Relaxed point defects in RbInO2 (R-3m)

Each is one defect in a periodic cell, named by the atoms that it adds and removes. Nearby atoms may have rearranged, and its site needn't be the most stable one. Unless it was free, the lattice is the bulk crystal's, which may come from another functional.

O in place of one In atom (In11O25Rb12, charge -1), loosely relaxed in r2SCAN:
48
Lattice="-6.691 1.9315 -6.3998 -1.6727 -6.7603 -6.3998 -8.3637 0.9658 6.3998" pbc="T T T"
In -8.356 -2.908 -9.595
O -8.404 -4.829 -8.486
O -5.102 -4.826 -8.448
O -6.708 -2.025 -8.441
O -9.934 -1.885 -8.44
Rb -13.439 -3.828 -6.516
Rb -3.378 -3.841 -6.352
Rb -8.321 -0.805 -6.444
Rb -9.986 -3.875 -6.294
Rb -6.785 -3.882 -6.286
Rb -5.03 -1.069 -6.286
Rb -11.611 -0.959 -6.301
O -8.376 -2.527 -4.476
O -11.74 -2.945 -4.352
O -3.421 -5.746 -4.287
O -15.083 -2.905 -4.337
O -4.996 -2.941 -4.297
O -13.396 -0.099 -4.328
O -10.105 0.105 -4.275
O -6.682 0.053 -4.31
O -8.377 -5.234 -4.212
In -13.395 -1.969 -3.192
In -10.005 -1.987 -3.208
In -6.737 -1.973 -3.222
In -3.304 -1.907 -3.21
In -8.398 0.981 -3.221
In -5.034 0.977 -3.227
In -11.739 -4.747 -3.11
In -11.79 0.887 -3.09
In -4.974 -4.726 -3.031
O -1.611 -0.909 -2.164
O -11.699 -1.041 -2.068
O -8.392 -0.922 -2.081
O -4.948 -0.943 -2.147
O -10.085 1.993 -2.103
O -10.263 -3.761 -2.007
O -6.456 -3.695 -1.959
O -13.395 1.579 -1.89
Rb -6.657 -0.144 -0.218
Rb -9.979 -5.748 -0.134
Rb -8.377 -2.95 -0.136
Rb -10.024 0.022 -0.018
Rb -3.355 0.049 0.013
O -7.985 0.756 1.959
O -5.411 0.779 1.995
O -9.991 -1.906 2.092
O -11.632 1 2.068
In -8.281 -1.058 3.282

O in place of one In atom (In11O25Rb12, charge -3), loosely relaxed in r2SCAN:
48
Lattice="-6.691 1.9315 -6.3998 -1.6727 -6.7603 -6.3998 -8.3637 0.9658 6.3998" pbc="T T T"
O -9.949 -3.849 -10.698
In -8.328 -2.887 -9.584
O -8.339 -4.818 -8.45
O -5.079 -4.799 -8.453
O -6.687 -1.963 -8.475
O -9.96 -1.903 -8.463
Rb -13.373 -3.853 -6.501
Rb -8.291 -0.873 -6.455
Rb -9.979 -3.878 -6.263
Rb -3.44 -3.871 -6.328
Rb -5.074 -1.086 -6.325
Rb -11.577 -0.927 -6.32
Rb -6.82 -3.97 -6.117
O -6.335 -5.938 -4.403
O -11.748 -2.884 -4.363
O -8.331 -2.531 -4.419
O -15.035 -2.889 -4.342
O -4.977 -2.89 -4.281
O -9.999 0.026 -4.269
O -6.654 0.051 -4.297
In -11.727 -4.741 -3.16
In -9.994 -1.968 -3.207
In -6.697 -1.971 -3.156
In -13.386 -1.907 -3.205
In -3.297 -1.911 -3.203
In -11.726 1.042 -3.209
In -8.345 0.983 -3.188
In -5.016 0.985 -3.195
In -5.033 -4.821 -3.131
O -11.728 -0.975 -2.16
O -4.94 -0.932 -2.08
O -1.603 -0.923 -2.115
O -10.303 -3.704 -1.96
O -8.337 -0.925 -2.026
O -9.96 1.94 -2.004
O -6.421 -3.704 -1.914
O -13.342 1.591 -1.9
Rb -9.918 -5.745 -0.15
Rb -10.198 -0.098 -0.162
Rb -8.362 -2.935 -0.12
Rb -6.638 -0.077 -0.034
Rb -3.218 -0.011 -0.019
O -8.869 0.846 1.812
O -6.714 -1.95 2.022
O -10.001 -1.927 2.085
O -11.727 0.988 2.085
O -7.413 1.145 2.119
In -8.258 -0.897 3.192

O in place of one In atom (In11O25Rb12, charge -5), loosely relaxed in r2SCAN:
48
Lattice="-6.691 1.9315 -6.3998 -1.6727 -6.7603 -6.3998 -8.3637 0.9658 6.3998" pbc="T T T"
O -9.952 -3.846 -10.698
In -8.309 -2.861 -9.613
O -8.293 -4.794 -8.464
O -5.022 -4.813 -8.511
O -6.685 -1.985 -8.488
O -9.975 -1.908 -8.46
Rb -8.295 -0.846 -6.477
Rb -13.287 -3.919 -6.421
Rb -3.546 -3.925 -6.26
Rb -9.973 -3.826 -6.343
Rb -5.184 -1.164 -6.258
Rb -11.604 -0.877 -6.31
Rb -6.788 -3.934 -6.236
O -6.368 -5.918 -4.438
O -15.008 -2.875 -4.371
O -11.664 -2.899 -4.403
O -8.296 -2.559 -4.442
O -9.935 0.066 -4.329
O -6.654 0.057 -4.295
O -5.026 -2.92 -4.229
In -11.332 -4.804 -3.275
In -13.363 -1.922 -3.228
In -9.96 -1.922 -3.229
In -3.313 -1.9 -3.218
In -11.697 1.041 -3.201
In -8.299 1.001 -3.198
In -4.962 0.982 -3.212
In -5.051 -4.828 -3.116
In -6.701 -1.969 -3.115
O -9.404 -5.505 -2.841
O -11.718 -0.974 -2.346
O -1.732 -0.98 -2.106
O -8.287 -0.876 -2.03
O -5.002 -0.924 -2.031
O -9.909 1.945 -2.04
O -6.413 -3.72 -1.878
O -10.352 -3.34 -1.755
O -13.064 1.352 -1.691
Rb -9.819 -5.712 -0.313
Rb -10.396 -0.254 -0.244
Rb -8.326 -2.888 -0.087
Rb -3.22 0.005 -0.083
Rb -6.725 0.088 0.122
O -8.946 0.783 1.395
O -6.717 -1.88 1.996
O -11.851 0.904 2.035
O -10.044 -1.964 2.074
In -8.239 -0.705 3.115

O in place of one In atom (In11O25Rb12, charge +2, atomic moments summing to 2.5 μB), loosely relaxed in r2SCAN:
48
Lattice="-6.691 1.9315 -6.3998 -1.6727 -6.7603 -6.3998 -8.3637 0.9658 6.3998" pbc="T T T"
In -8.381 -2.949 -9.594
O -8.373 -4.838 -8.473
O -5.047 -4.805 -8.458
O -10.02 -1.923 -8.489
O -6.691 -1.966 -8.447
Rb -10.028 -3.869 -6.388
Rb -13.394 -3.838 -6.425
Rb -8.347 -0.934 -6.438
Rb -6.723 -3.888 -6.334
Rb -3.409 -3.817 -6.34
Rb -11.673 -0.947 -6.341
O -6.499 -5.907 -4.396
O -3.34 -5.813 -4.32
O -15.048 -2.886 -4.309
O -11.699 -2.918 -4.296
O -5.03 -2.871 -4.321
O -8.361 -2.719 -4.34
O -9.992 -0.02 -4.341
O -6.67 0.028 -4.332
In -11.623 0.925 -3.286
O -8.714 -5.485 -3.234
In -4.977 -4.828 -3.219
In -13.384 -1.937 -3.188
In -10.046 -1.9 -3.176
In -6.658 -1.865 -3.199
In -3.363 -1.93 -3.214
In -8.348 0.965 -3.2
In -5.023 0.986 -3.197
In -11.79 -4.785 -3.134
O -1.614 -0.968 -2.159
O -8.352 -0.959 -2.082
O -11.737 -0.896 -2.089
O -4.983 -0.94 -2.088
O -10.067 1.932 -2.09
O -10.226 -3.75 -2.01
O -6.503 -3.744 -2.049
Rb -8.362 -2.919 -0.067
Rb -3.271 -0.016 -0.073
Rb -10.028 -5.746 0.012
Rb -13.381 0.038 0.025
Rb -10.007 0.003 -0.033
Rb -6.651 -0.003 -0.019
O -10.067 -1.962 2.049
O -6.712 -1.901 2.128
O -11.656 0.984 2.078
O -8.119 0.938 2.297
In -8.47 -1.167 3.181
O -6.827 0.2 4.072

O in place of one In atom (In11O25Rb12, charge -2, atomic moments summing to 0.9 μB), loosely relaxed in r2SCAN:
48
Lattice="-6.691 1.9315 -6.3998 -1.6727 -6.7603 -6.3998 -8.3637 0.9658 6.3998" pbc="T T T"
In -8.361 -2.899 -9.607
O -8.384 -4.825 -8.477
O -5.07 -4.838 -8.504
O -6.702 -1.965 -8.503
O -9.956 -1.912 -8.428
Rb -13.411 -3.845 -6.488
Rb -6.727 -3.833 -6.405
Rb -8.328 -0.865 -6.43
Rb -3.422 -3.871 -6.345
Rb -5.066 -1.04 -6.318
Rb -11.602 -0.932 -6.313
Rb -9.966 -3.927 -6.22
O -6.59 -5.853 -4.4
O -15.087 -2.906 -4.353
O -11.747 -2.904 -4.364
O -8.362 -2.581 -4.431
O -3.404 -5.779 -4.275
O -7.845 -5.149 -4.299
O -5.021 -2.924 -4.283
O -6.703 0.033 -4.3
O -10.086 0.067 -4.251
In -11.663 -4.83 -3.226
In -13.401 -1.955 -3.223
In -10.024 -2 -3.181
In -6.728 -1.977 -3.169
In -3.336 -1.918 -3.197
In -8.384 0.968 -3.189
In -5.036 0.962 -3.218
In -11.768 0.894 -3.085
In -4.987 -4.759 -3.038
O -11.743 -1.04 -2.081
O -1.688 -0.964 -2.078
O -4.999 -0.94 -2.081
O -10.056 1.954 -2.057
O -10.289 -3.749 -1.98
O -8.383 -0.935 -2.044
O -13.383 1.625 -1.952
O -6.442 -3.712 -1.919
Rb -9.968 -5.758 -0.167
Rb -8.376 -2.942 -0.12
Rb -3.302 0.016 -0.056
Rb -10.144 -0.054 -0.041
Rb -6.728 -0.05 -0.009
O -8.621 0.785 1.946
O -6.69 -1.958 2.043
O -10.067 -1.967 2.077
O -11.749 0.963 2.07
In -8.332 -0.936 3.18

O in place of one In atom (In11O25Rb12, charge -4, atomic moments summing to 0.9 μB), loosely relaxed in r2SCAN:
48
Lattice="-6.691 1.9315 -6.3998 -1.6727 -6.7603 -6.3998 -8.3637 0.9658 6.3998" pbc="T T T"
O -9.942 -3.862 -10.711
In -8.319 -2.889 -9.616
O -5.008 -4.823 -8.496
O -8.309 -4.791 -8.444
O -6.687 -2.001 -8.43
Rb -13.198 -3.977 -6.357
Rb -9.907 -3.572 -6.433
Rb -8.272 -0.8 -6.384
Rb -3.46 -3.931 -6.324
Rb -5.07 -1.117 -6.255
Rb -6.75 -3.934 -6.198
O -6.372 -5.95 -4.418
O -11.691 -2.778 -4.366
O -8.277 -2.567 -4.407
O -15.019 -2.885 -4.339
O -4.99 -2.919 -4.264
O -9.962 0.036 -4.273
O -6.651 0.067 -4.29
In -11.499 -4.8 -3.299
In -13.338 -1.945 -3.211
In -9.972 -1.949 -3.218
In -3.308 -1.897 -3.195
In -11.702 1.026 -3.167
In -8.309 0.979 -3.165
In -4.994 0.975 -3.166
In -5.045 -4.838 -3.142
In -6.68 -1.978 -3.109
O -11.734 -0.977 -2.18
O -3.262 -3.792 -2.116
O -1.65 -0.953 -2.093
O -8.29 -0.924 -2.014
O -5.006 -0.927 -2.018
O -9.925 1.935 -2.041
O -6.397 -3.752 -1.89
O -10.282 -3.601 -1.91
O -13.225 1.505 -1.774
Rb -9.821 -5.711 -0.263
Rb -10.22 -0.312 -0.195
Rb -8.271 -2.952 -0.112
Rb -3.246 0.008 -0.064
Rb -4.945 -2.736 0.09
Rb -6.887 0.189 0.323
O -9.219 1.315 1.223
O -6.702 -1.952 2.053
O -9.964 -1.936 2.096
O -11.826 0.918 2.12
O -7.793 0.957 2.783
In -8.253 -0.999 3.31

Rb in place of one O atom (In12O23Rb13, charge +1), relaxed in r2SCAN:
48
Lattice="-6.691 1.9315 -6.3998 -1.6727 -6.7603 -6.3998 -8.3637 0.9658 6.3998" pbc="T T T"
O -9.963 -3.885 -10.703
In -8.335 -2.594 -9.947
O -5.121 -4.87 -8.485
O -9.94 -2 -8.509
O -6.781 -2.001 -8.491
Rb -8.46 -4.86 -8.133
Rb -13.389 -3.851 -6.476
Rb -8.357 -1.005 -6.478
Rb -6.509 -3.761 -6.082
Rb -10.241 -3.717 -6.049
O -10.273 -0.138 -4.47
O -6.66 -5.814 -4.288
O -15.104 -2.925 -4.318
O -8.367 -2.861 -4.289
O -6.672 0.072 -4.302
O -11.795 -2.913 -4.223
O -4.953 -2.861 -4.248
O -13.439 -0.061 -4.23
In -8.654 0.794 -3.609
In -4.747 0.841 -3.531
In -11.663 -4.841 -3.156
In -8.327 -4.808 -3.171
In -4.971 -4.849 -3.168
In -10.085 -1.959 -3.154
In -6.685 -1.884 -3.169
In -3.32 -1.916 -3.194
In -11.758 0.939 -3.158
In -13.425 -1.954 -3.146
O -10.024 -3.862 -2.052
O -6.668 -3.852 -2.098
O -1.681 -0.971 -2.067
O -8.348 -0.86 -2.144
O -5.029 -0.856 -2.105
O -13.374 1.942 -2.053
O -9.932 1.89 -2.145
O -11.715 -0.966 -2.042
Rb -11.699 -2.88 -0.057
Rb -8.355 -2.905 -0.08
Rb -5.05 -2.915 -0.111
Rb -13.364 0.001 -0.055
Rb -9.958 0.048 -0.102
Rb -3.375 0.023 -0.075
Rb -6.664 -0.239 0.338
O -9.995 -1.72 1.942
O -11.512 0.901 1.947
O -8.304 1.002 2.112
In -8.349 -0.917 3.241
Rb -8.377 0.957 6.375

Rb in place of one O atom (In12O23Rb13, charge +3), relaxed in r2SCAN:
48
Lattice="-6.691 1.9315 -6.3998 -1.6727 -6.7603 -6.3998 -8.3637 0.9658 6.3998" pbc="T T T"
O -9.935 -3.919 -10.658
In -8.349 -2.599 -9.935
O -5.14 -4.879 -8.515
O -9.926 -1.998 -8.537
O -6.796 -2.011 -8.517
Rb -8.39 -4.833 -8.15
Rb -13.393 -3.849 -6.476
Rb -8.348 -0.988 -6.471
Rb -6.508 -3.759 -6.058
Rb -10.228 -3.731 -6.065
O -10.225 -0.109 -4.448
O -6.65 -5.817 -4.271
O -15.166 -2.96 -4.266
O -8.364 -2.85 -4.273
O -6.688 0.115 -4.257
O -11.802 -2.914 -4.231
O -4.956 -2.861 -4.226
O -13.445 -0.069 -4.234
In -8.639 0.805 -3.55
In -4.757 0.832 -3.528
In -11.663 -4.839 -3.173
In -8.329 -4.808 -3.164
In -4.977 -4.847 -3.157
In -13.427 -1.956 -3.154
In -10.089 -1.962 -3.163
In -6.687 -1.889 -3.157
In -3.319 -1.914 -3.202
In -11.763 0.937 -3.164
O -8.346 -0.851 -2.154
O -9.925 1.889 -2.155
O -10.031 -3.857 -2.07
O -6.659 -3.846 -2.098
O -11.715 -0.966 -2.066
O -1.684 -0.972 -2.1
O -5.022 -0.84 -2.135
O -13.373 1.935 -2.069
Rb -11.706 -2.888 -0.068
Rb -8.357 -2.912 -0.078
Rb -5.029 -2.904 -0.095
Rb -13.374 -0.002 -0.066
Rb -9.968 0.041 -0.095
Rb -3.356 0.023 -0.07
Rb -6.67 -0.227 0.33
O -10.01 -1.751 1.943
O -11.545 0.902 1.946
O -8.309 0.998 2.119
In -8.349 -0.919 3.227
Rb -8.379 0.956 6.347

Rb in place of one O atom (In12O23Rb13, charge +2, atomic moments summing to 0.9 μB), relaxed in r2SCAN:
48
Lattice="-6.691 1.9315 -6.3998 -1.6727 -6.7603 -6.3998 -8.3637 0.9658 6.3998" pbc="T T T"
O -9.949 -3.902 -10.683
In -8.341 -2.596 -9.938
O -5.129 -4.874 -8.498
O -9.934 -1.998 -8.523
O -6.788 -2.005 -8.503
Rb -8.443 -4.858 -8.142
Rb -13.39 -3.849 -6.474
Rb -8.352 -0.997 -6.477
Rb -6.513 -3.763 -6.079
Rb -10.233 -3.719 -6.053
O -10.255 -0.127 -4.461
O -6.654 -5.816 -4.28
O -15.134 -2.942 -4.291
O -8.365 -2.855 -4.281
O -6.68 0.094 -4.281
O -11.799 -2.913 -4.226
O -4.956 -2.861 -4.24
O -13.442 -0.065 -4.23
In -8.65 0.798 -3.589
In -4.752 0.838 -3.526
In -11.662 -4.839 -3.164
In -8.326 -4.807 -3.168
In -4.974 -4.848 -3.165
In -10.088 -1.962 -3.156
In -6.685 -1.887 -3.165
In -3.32 -1.915 -3.2
In -11.762 0.938 -3.159
In -13.426 -1.955 -3.149
O -8.347 -0.853 -2.151
O -9.927 1.888 -2.152
O -10.026 -3.86 -2.06
O -6.663 -3.849 -2.098
O -11.714 -0.966 -2.051
O -1.682 -0.971 -2.083
O -5.026 -0.849 -2.12
O -13.373 1.94 -2.06
Rb -11.702 -2.885 -0.06
Rb -8.355 -2.908 -0.078
Rb -5.04 -2.909 -0.107
Rb -13.369 0 -0.058
Rb -9.961 0.046 -0.098
Rb -3.365 0.023 -0.075
Rb -6.663 -0.234 0.339
O -10.001 -1.734 1.944
O -11.527 0.903 1.948
O -8.305 1.001 2.115
In -8.348 -0.916 3.235
Rb -8.376 0.958 6.362

Rb in place of one In atom (In11O24Rb13, charge -2), loosely relaxed in r2SCAN:
48
Lattice="-6.691 1.9315 -6.3998 -1.6727 -6.7603 -6.3998 -8.3637 0.9658 6.3998" pbc="T T T"
O -9.978 -3.877 -10.707
In -8.353 -2.915 -9.603
O -5.073 -4.817 -8.499
O -6.705 -1.989 -8.5
O -9.973 -1.928 -8.471
O -8.359 -4.829 -8.449
Rb -13.388 -3.866 -6.459
Rb -8.312 -0.875 -6.462
Rb -10.026 -3.862 -6.346
Rb -6.735 -3.891 -6.332
Rb -3.448 -3.86 -6.343
Rb -5.065 -1.06 -6.343
Rb -11.584 -0.896 -6.329
O -6.358 -5.967 -4.447
O -15.056 -2.901 -4.358
O -11.741 -2.902 -4.382
O -8.347 -2.527 -4.447
O -5.014 -2.897 -4.298
O -10.005 0.016 -4.272
O -6.672 0.054 -4.306
In -11.732 -4.828 -3.241
Rb -8.361 -4.83 -3.202
In -4.992 -4.831 -3.166
In -13.383 -1.936 -3.225
In -10.037 -1.93 -3.203
In -6.678 -1.912 -3.169
In -3.344 -1.933 -3.204
In -11.705 0.961 -3.203
In -8.358 0.967 -3.184
In -5.025 0.98 -3.203
O -11.737 -0.984 -2.134
O -1.673 -0.968 -2.11
O -4.983 -0.918 -2.071
O -10.366 -3.694 -1.959
O -8.341 -0.938 -2.025
O -13.395 1.558 -1.958
O -10 1.933 -2.025
O -6.373 -3.682 -1.913
Rb -9.989 -5.77 -0.072
Rb -8.369 -2.906 -0.06
Rb -10.157 -0.072 -0.075
Rb -3.239 -0.006 -0.062
Rb -6.682 0.007 0.054
O -8.676 0.782 1.907
O -6.709 -1.962 2.018
O -10.067 -1.982 2.065
O -11.769 0.96 2.064
In -8.371 -0.988 3.16

Rb in place of one In atom (In11O24Rb13, charge -1, atomic moments summing to 0.8 μB), relaxed in r2SCAN:
48
Lattice="-6.691 1.9315 -6.3998 -1.6727 -6.7603 -6.3998 -8.3637 0.9658 6.3998" pbc="T T T"
O -9.985 -3.878 -10.71
In -8.352 -2.916 -9.602
O -8.36 -4.829 -8.455
O -5.065 -4.817 -8.497
O -6.702 -1.982 -8.496
O -9.983 -1.928 -8.475
Rb -8.316 -0.879 -6.474
Rb -13.381 -3.87 -6.433
Rb -10.033 -3.859 -6.373
Rb -6.732 -3.89 -6.355
Rb -3.441 -3.86 -6.333
Rb -5.061 -1.055 -6.332
Rb -11.6 -0.905 -6.332
O -6.378 -5.968 -4.439
O -15.055 -2.9 -4.351
O -11.73 -2.898 -4.361
O -8.358 -2.546 -4.439
O -5.025 -2.904 -4.291
O -10.006 0.015 -4.286
O -6.676 0.047 -4.31
In -11.749 -4.825 -3.233
Rb -8.361 -4.83 -3.203
In -4.974 -4.835 -3.174
In -13.391 -1.939 -3.22
In -10.046 -1.913 -3.202
In -6.673 -1.896 -3.175
In -3.343 -1.933 -3.202
In -11.696 0.945 -3.203
In -8.351 0.971 -3.187
In -5.026 0.981 -3.203
O -11.736 -0.983 -2.12
O -1.661 -0.961 -2.115
O -4.987 -0.927 -2.075
O -10.345 -3.693 -1.967
O -8.35 -0.947 -2.044
O -13.384 1.577 -1.966
O -10.012 1.93 -2.045
O -6.398 -3.697 -1.934
Rb -9.992 -5.771 -0.052
Rb -10.142 -0.063 -0.075
Rb -3.246 -0.007 -0.074
Rb -8.369 -2.898 -0.036
Rb -6.682 -0.001 0.029
O -8.652 0.797 1.927
O -6.701 -1.953 2.038
O -10.064 -1.974 2.069
O -11.76 0.959 2.069
In -8.378 -1.004 3.168

In in place of one O atom (In13O23Rb12, charge +1, atomic moments summing to 1.6 μB), loosely relaxed in r2SCAN:
48
Lattice="-6.691 1.9315 -6.3998 -1.6727 -6.7603 -6.3998 -8.3637 0.9658 6.3998" pbc="T T T"
In -8.406 -2.681 -9.852
O -5.06 -4.843 -8.524
O -6.711 -1.941 -8.531
In -8.266 -4.735 -8.137
Rb -13.404 -3.854 -6.466
Rb -8.382 -1.061 -6.51
Rb -10.262 -3.771 -6.131
Rb -6.455 -3.74 -6.085
O -3.395 -5.786 -4.439
O -15.077 -2.914 -4.377
O -10.125 -0.056 -4.42
O -6.704 -0.05 -4.439
O -6.681 -5.814 -4.288
O -8.376 -2.887 -4.292
O -4.954 -2.858 -4.271
O -13.4 -0.054 -4.259
O -11.769 -2.888 -4.248
In -8.497 0.878 -3.482
In -4.871 0.827 -3.441
In -11.686 -4.83 -3.187
In -8.347 -4.821 -3.2
In -4.997 -4.831 -3.192
In -13.414 -1.947 -3.188
In -10.057 -1.941 -3.194
In -6.684 -1.917 -3.195
In -3.327 -1.916 -3.217
In -11.723 0.949 -3.198
O -8.352 -0.909 -2.156
O -9.961 1.909 -2.155
O -10.031 -3.859 -2.085
O -6.683 -3.861 -2.102
O -3.352 -3.837 -2.143
O -11.687 -0.953 -2.085
O -5.008 -0.974 -2.141
O -1.679 -0.969 -2.107
O -13.365 1.936 -2.086
Rb -11.682 -2.871 -0.08
Rb -8.365 -2.923 -0.069
Rb -5.033 -2.908 -0.059
Rb -13.346 0.008 -0.078
Rb -9.968 0.039 -0.087
Rb -3.429 0.017 -0.103
Rb -0.04 -0.027 -0.058
Rb -6.713 -0.234 0.249
O -10.007 -1.817 1.968
O -11.606 0.939 1.977
O -8.348 0.974 2.115
In -8.346 -0.939 3.211

In in place of one O atom (In13O23Rb12, charge +3), loosely relaxed in r2SCAN:
48
Lattice="-6.691 1.9315 -6.3998 -1.6727 -6.7603 -6.3998 -8.3637 0.9658 6.3998" pbc="T T T"
O -9.845 -3.991 -10.475
In -8.281 -2.471 -9.807
In -8.536 -4.832 -8.672
O -5.006 -4.855 -8.484
O -9.958 -1.937 -8.542
O -6.7 -1.888 -8.496
Rb -8.348 -0.986 -6.464
Rb -13.389 -3.852 -6.441
Rb -10.137 -3.766 -6.169
Rb -6.609 -3.822 -6.22
O -10.29 -0.16 -4.478
O -6.632 -5.818 -4.285
O -11.791 -2.938 -4.27
O -4.983 -2.889 -4.271
O -8.355 -2.85 -4.284
O -15.178 -2.96 -4.147
O -6.713 0.19 -4.094
In -8.793 0.674 -3.466
In -4.676 0.825 -3.352
In -11.624 -4.849 -3.183
In -8.311 -4.804 -3.179
In -4.995 -4.84 -3.161
In -10.115 -2.033 -3.175
In -13.388 -1.932 -3.156
In -6.686 -1.925 -3.162
In -3.328 -1.913 -3.218
In -11.82 0.942 -3.187
O -10.014 1.877 -2.155
O -10.015 -3.887 -2.053
O -6.66 -3.858 -2.094
O -11.715 -0.968 -2.073
O -8.407 -0.965 -2.138
O -1.674 -0.972 -2.101
O -4.988 -0.927 -2.122
O -13.37 1.96 -2.054
Rb -8.353 -2.908 -0.057
Rb -5.062 -2.926 -0.093
Rb -3.345 0.012 -0.052
Rb -9.967 0.056 -0.088
Rb -11.703 -2.892 -0.031
Rb -13.376 0.001 -0.019
Rb -0.004 -0.009 -0.007
Rb -6.659 -0.118 0.194
O -10.005 -1.724 1.938
O -11.561 0.912 1.968
O -6.762 -1.974 2.117
O -8.29 1.016 2.099
In -8.318 -0.86 3.21

In in place of one O atom (In13O23Rb12, charge -1, atomic moments summing to 1.6 μB), loosely relaxed in r2SCAN:
48
Lattice="-6.691 1.9315 -6.3998 -1.6727 -6.7603 -6.3998 -8.3637 0.9658 6.3998" pbc="T T T"
In -8.366 -2.705 -9.677
O -4.861 -4.8 -8.453
O -6.582 -1.804 -8.454
In -8.362 -4.821 -8.206
Rb -8.408 -1.068 -6.51
Rb -13.418 -3.854 -6.437
Rb -6.729 1.907 -6.356
Rb -10.294 -3.743 -6.169
Rb -6.437 -3.717 -6.194
O -3.487 -5.773 -4.486
O -6.747 -0.144 -4.494
O -14.958 -2.836 -4.422
O -10.126 -0.053 -4.405
O -6.722 -5.806 -4.334
O -8.39 -2.923 -4.335
O -4.96 -2.865 -4.323
O -11.74 -2.872 -4.245
O -13.375 -0.036 -4.248
In -8.512 0.872 -3.421
In -4.863 0.866 -3.28
In -11.659 -4.825 -3.154
In -8.341 -4.817 -3.214
In -5.007 -4.834 -3.217
In -10.053 -1.96 -3.186
In -13.393 -1.937 -3.154
In -6.689 -1.924 -3.218
In -3.343 -1.929 -3.199
In -11.74 0.964 -3.187
O -9.997 -3.884 -2.066
O -6.696 -3.869 -2.11
O -3.452 -3.774 -2.104
O -8.404 -1.051 -2.128
O -4.995 -1.101 -2.101
O -1.666 -0.961 -2.078
O -11.665 -0.941 -2.062
O -10.126 1.936 -2.128
O -13.377 1.977 -2.066
Rb -9.948 0.05 -0.079
Rb -3.449 0.007 -0.105
Rb -11.63 -2.854 -0.019
Rb -8.374 -2.931 -0.038
Rb -5.067 -2.926 -0.025
Rb -13.302 0.046 -0.021
Rb -6.71 -0.277 0.228
O -9.996 -1.851 2.042
O -11.623 0.963 2.043
O -8.359 0.969 2.103
In -8.334 -0.921 3.245

In in place of one O atom (In13O23Rb12, charge -3), loosely relaxed in r2SCAN:
48
Lattice="-6.691 1.9315 -6.3998 -1.6727 -6.7603 -6.3998 -8.3637 0.9658 6.3998" pbc="T T T"
In -8.351 -2.783 -9.711
O -4.792 -4.759 -8.399
O -6.52 -1.774 -8.399
In -8.402 -4.857 -8.152
Rb -13.427 -3.867 -6.454
Rb -8.422 -1.107 -6.51
Rb -6.763 1.891 -6.294
Rb -10.312 -3.736 -6.193
Rb -6.401 -3.695 -6.225
O -3.602 -5.659 -4.62
O -6.7 -0.285 -4.617
O -14.824 -2.767 -4.528
O -6.764 -5.809 -4.354
O -8.41 -2.953 -4.356
O -10.115 -0.044 -4.399
O -4.937 -2.851 -4.31
O -11.715 -2.87 -4.227
O -13.363 -0.02 -4.224
In -8.476 0.907 -3.389
In -4.912 0.92 -3.317
In -8.352 -4.823 -3.232
In -5.011 -4.832 -3.238
In -10.039 -1.967 -3.189
In -6.69 -1.922 -3.237
In -3.355 -1.937 -3.165
In -11.742 0.981 -3.187
In -11.668 -4.828 -3.125
In -13.387 -1.935 -3.145
O -9.994 -3.92 -2.053
O -6.703 -3.871 -2.127
O -3.483 -3.787 -2.067
O -8.41 -1.184 -2.092
O -5.02 -1.126 -2.067
O -11.636 -0.924 -2.068
O -10.247 2 -2.092
O -1.679 -0.97 -2.036
Rb -8.388 -2.937 -0.052
Rb -3.498 0.019 -0.113
Rb -9.889 0.083 -0.125
Rb -5.089 -2.941 -0.013
Rb -11.58 -2.787 -0.017
Rb -13.22 0.056 -0.017
Rb -6.718 -0.304 0.208
O -9.985 -1.839 2.072
O -11.601 0.963 2.071
O -8.387 0.952 2.112
In -8.344 -0.932 3.275
O -6.72 0.063 4.348

In in place of one O atom (In13O23Rb12, charge +2, atomic moments summing to 0.8 μB), loosely relaxed in r2SCAN:
48
Lattice="-6.691 1.9315 -6.3998 -1.6727 -6.7603 -6.3998 -8.3637 0.9658 6.3998" pbc="T T T"
O -9.858 -3.934 -10.641
In -8.157 -2.557 -9.995
O -9.923 -2.053 -8.616
O -6.693 -1.876 -8.555
O -5.102 -4.828 -8.438
In -9.252 -4.294 -8.333
Rb -8.375 -1.099 -6.54
Rb -13.374 -3.868 -6.401
Rb -6.643 -3.855 -6.302
Rb -10.259 -3.736 -5.775
O -15.041 -2.884 -4.35
O -10.164 -0.143 -4.421
O -6.652 -0.126 -4.432
O -6.629 -5.851 -4.293
O -4.959 -2.933 -4.322
O -8.35 -2.912 -4.225
O -11.812 -2.878 -4.117
In -8.455 0.596 -3.58
In -5.011 -4.834 -3.265
In -5.005 0.925 -3.251
In -6.646 -1.987 -3.198
In -3.341 -1.888 -3.247
In -11.724 0.926 -3.226
In -11.75 -4.849 -3.092
In -8.318 -4.842 -3.139
In -10.073 -1.997 -3.079
In -13.393 -1.905 -3.137
O -9.77 1.929 -2.151
O -6.624 -3.912 -2.092
O -8.351 -0.996 -2.122
O -5.011 -0.999 -2.103
O -1.679 -1.011 -2.081
O -13.293 1.925 -2.063
O -10.034 -3.907 -2.023
O -11.676 -0.914 -2.043
Rb -8.301 -2.876 -0.093
Rb -5.027 -2.927 -0.062
Rb -9.972 0.1 -0.059
Rb -11.705 -2.9 -0.039
Rb -13.335 -0.031 -0.017
Rb -3.338 -0.02 -0.047
Rb -15.024 2.834 -0.034
Rb -6.66 -0.029 0.073
O -9.998 -1.707 1.92
O -6.703 -1.931 2.087
O -11.696 1 2.087
O -8.335 0.993 2.176
In -8.297 -0.874 3.209
